Relaxed structures from a DFT study of these cases:
- Fe (Im-3m)
- pseudomorphic Fe on bare MgO(100)

They can include metastable forms and reference structures, such as a clean host or a free molecule. Learned potentials proposed many of the starting structures, and made any amorphous part.

Whole layers (FeMg3O3, net moment 3.4 μB), relaxed in r2SCAN+rVV10 with the first 2 atoms held:
7
Lattice="2.9664 0 0 0 2.9664 0 0 0 26.2" pbc="T T F"
O 0 0 2
Mg 1.483 1.483 2.04
Mg 0 0 4.112
O 1.483 1.483 4.128
O 0 0.001 6.198
Mg 1.483 1.481 6.256
Fe 0 2.942 8.317

Whole layers (FeMg3O3, net moment 3.4 μB), relaxed in r2SCAN+rVV10 with the first 2 atoms held:
7
Lattice="2.9664 0 0 0 2.9664 0 0 0 26.2" pbc="T T F"
O 0 0 2
Mg 1.483 1.483 2.04
Mg 0 0 4.12
O 1.483 1.483 4.123
O 0 0 6.236
Mg 1.483 1.483 6.214
Fe 1.483 1.483 9.296

Whole layers (FeMg3O3, net moment 3.3 μB), relaxed in r2SCAN+rVV10 with the first 2 atoms held:
7
Lattice="2.9664 0 0 0 2.9664 0 0 0 26.2" pbc="T T F"
O 0 0 2
Mg 1.483 1.483 2.04
Mg 0 0 4.118
O 1.483 1.483 4.123
O 0 0 6.232
Mg 1.483 1.483 6.22
Fe 1.483 0 8.779

Whole layers (FeMg3O3, net moment 3.3 μB), relaxed in PBEsol with the first 2 atoms held:
7
Lattice="2.9664 0 0 0 2.9664 0 0 0 26.2" pbc="T T F"
O 0 0 2
Mg 1.483 1.483 2.04
Mg 0 0 4.125
O 1.483 1.483 4.142
O 0 0 6.223
Mg 1.483 1.483 6.293
Fe 0 0 8.305

Whole layers (FeMg3O3, net moment 3.3 μB), relaxed in rev-vdW-DF2 with the first 2 atoms held:
7
Lattice="2.9664 0 0 0 2.9664 0 0 0 26.2" pbc="T T F"
O 0 0 2
Mg 1.483 1.483 2.04
Mg 0 0 4.143
O 1.483 1.483 4.159
O 0 0 6.259
Mg 1.483 1.483 6.321
Fe 0 0 8.399

Whole layers (Fe2Mg3O3, net moment 5.7 μB), relaxed in r2SCAN+rVV10 with the first 2 atoms held:
8
Lattice="2.9664 0 0 0 2.9664 0 0 0 26.2" pbc="T T F"
O 0 0 2
Mg 1.483 1.483 2.04
Mg 0 0.001 4.112
O 1.483 1.484 4.128
O 0 0.001 6.192
Mg 1.483 1.484 6.256
Fe 0 0.002 8.27
Fe 1.483 1.485 9.404

Whole layers (Fe2Mg3O3, net moment 6.1 μB), relaxed in r2SCAN+rVV10 with the first 2 atoms held:
8
Lattice="2.9664 0 0 0 2.9664 0 0 0 26.2" pbc="T T F"
O 0 0 2
Mg 1.483 1.483 2.04
Mg 0 0 4.119
O 1.483 1.483 4.124
O 0 0 6.235
Mg 1.483 1.483 6.219
Fe 1.483 0 8.89
Fe 0 1.483 10.062

Whole layers (Fe2Mg3O3, net moment 6.2 μB), relaxed in r2SCAN+rVV10 with the first 2 atoms held:
8
Lattice="2.9664 0 0 0 2.9664 0 0 0 26.2" pbc="T T F"
O 0 0 2
Mg 1.483 1.483 2.04
Mg 0 0 4.121
O 1.483 1.483 4.122
O 0 0 6.239
Mg 1.483 1.483 6.209
Fe 1.483 1.483 9.808
Fe 0 0 10.995

Whole layers (Fe2Mg3O3, net moment 5.5 μB), relaxed in PBEsol with the first 2 atoms held:
8
Lattice="2.9664 0 0 0 2.9664 0 0 0 26.2" pbc="T T F"
O 0 0 2
Mg 1.483 1.483 2.04
O 1.483 1.483 4.143
Mg 0 2.966 4.124
O 0 2.965 6.217
Mg 1.483 1.482 6.293
Fe 0 2.964 8.273
Fe 1.483 1.481 9.376

Whole layers (Fe2Mg3O3, net moment 5.5 μB), relaxed in rev-vdW-DF2 with the first 2 atoms held:
8
Lattice="2.9664 0 0 0 2.9664 0 0 0 26.2" pbc="T T F"
O 0 0 2
Mg 1.483 1.483 2.04
Mg 0 0 4.142
O 1.483 1.483 4.158
O 0 0 6.249
Mg 1.483 1.484 6.321
Fe 0 0.001 8.346
Fe 1.483 1.484 9.477

Whole layers (Fe3Mg3O3, net moment 8.9 μB), relaxed in r2SCAN+rVV10 with the first 2 atoms held:
9
Lattice="2.9664 0 0 0 2.9664 0 0 0 26.2" pbc="T T F"
O 0 0 2
Mg 1.483 1.483 2.04
Mg 0 0.001 4.113
O 1.483 1.484 4.129
O 0 0.002 6.198
Mg 1.483 1.485 6.257
Fe 0 0.004 8.309
Fe 1.483 1.488 9.578
Fe 0 0.005 10.879

Whole layers (Fe3Mg3O3, net moment 8.9 μB), relaxed in r2SCAN+rVV10 with the first 2 atoms held:
9
Lattice="2.9664 0 0 0 2.9664 0 0 0 26.2" pbc="T T F"
O 0 0 2
Mg 1.483 1.483 2.04
Mg 0 0 4.118
O 1.483 1.483 4.123
O 0 0 6.232
Mg 1.483 1.483 6.218
Fe 1.483 0 8.935
Fe 0 1.483 10.213
Fe 1.483 0 11.491

Whole layers (Fe3Mg3O3, net moment 9 μB), relaxed in r2SCAN+rVV10 with the first 2 atoms held:
9
Lattice="2.9664 0 0 0 2.9664 0 0 0 26.2" pbc="T T F"
O 0 0 2
Mg 1.483 1.483 2.04
Mg 0 0 4.119
O 1.483 1.483 4.12
O 0 0 6.235
Mg 1.483 1.483 6.205
Fe 1.483 1.483 9.787
Fe 0 0 11.066
Fe 1.483 1.483 12.343

Whole layers (Fe3Mg3O3, net moment 8.3 μB), relaxed in PBEsol with the first 2 atoms held:
9
Lattice="2.9664 0 0 0 2.9664 0 0 0 26.2" pbc="T T F"
O 0 0 2
Mg 1.483 1.483 2.04
Mg 0 0 4.125
O 1.483 1.483 4.144
O 0 0 6.222
Mg 1.483 1.483 6.293
Fe 0 0 8.301
Fe 1.483 1.483 9.557
Fe 0 0 10.8

Whole layers (Fe3Mg3O3, net moment 8.3 μB), relaxed in rev-vdW-DF2 with the first 2 atoms held:
9
Lattice="2.9664 0 0 0 2.9664 0 0 0 26.2" pbc="T T F"
O 0 0 2
Mg 1.483 1.483 2.04
Mg 0 2.965 4.143
O 1.483 1.482 4.16
Mg 1.483 1.48 6.321
O 0 2.963 6.256
Fe 0 2.96 8.384
Fe 1.483 1.476 9.662
Fe 0 2.959 10.937
